Relaxed point defects in Hf4Zr3N8 (C2/m)

Each is one defect in a periodic cell, named by the atoms that it adds and removes. Nearby atoms may have rearranged, and its site needn't be the most stable one. Unless it was free, the lattice is the bulk crystal's, which may come from another functional.

One interstitial He atom (HeHf4N8Zr3), relaxed in r2SCAN with the lattice free:
16
Lattice="4.5257 4.5461 -9.0544 -0.0202 0 -9.0537 -0.0303 4.5461 -13.5806" pbc="T T T"
Hf 2.274 6.879 -27.224
N 2.28 6.851 -24.96
Hf 0.011 4.606 -22.696
Hf 2.285 6.879 -22.697
Zr 2.29 4.606 -20.433
He 0.021 4.605 -18.168
N 2.394 4.607 -18.15
Zr 0.027 2.334 -15.906
Hf 2.3 4.607 -15.906
N 0.052 4.606 -15.8
N 2.205 4.606 -13.662
N 0.032 2.434 -13.643
Zr 0.037 2.333 -11.379
N 0.042 2.232 -9.116
N 0.022 0.06 -6.958
N 2.32 2.362 -6.853
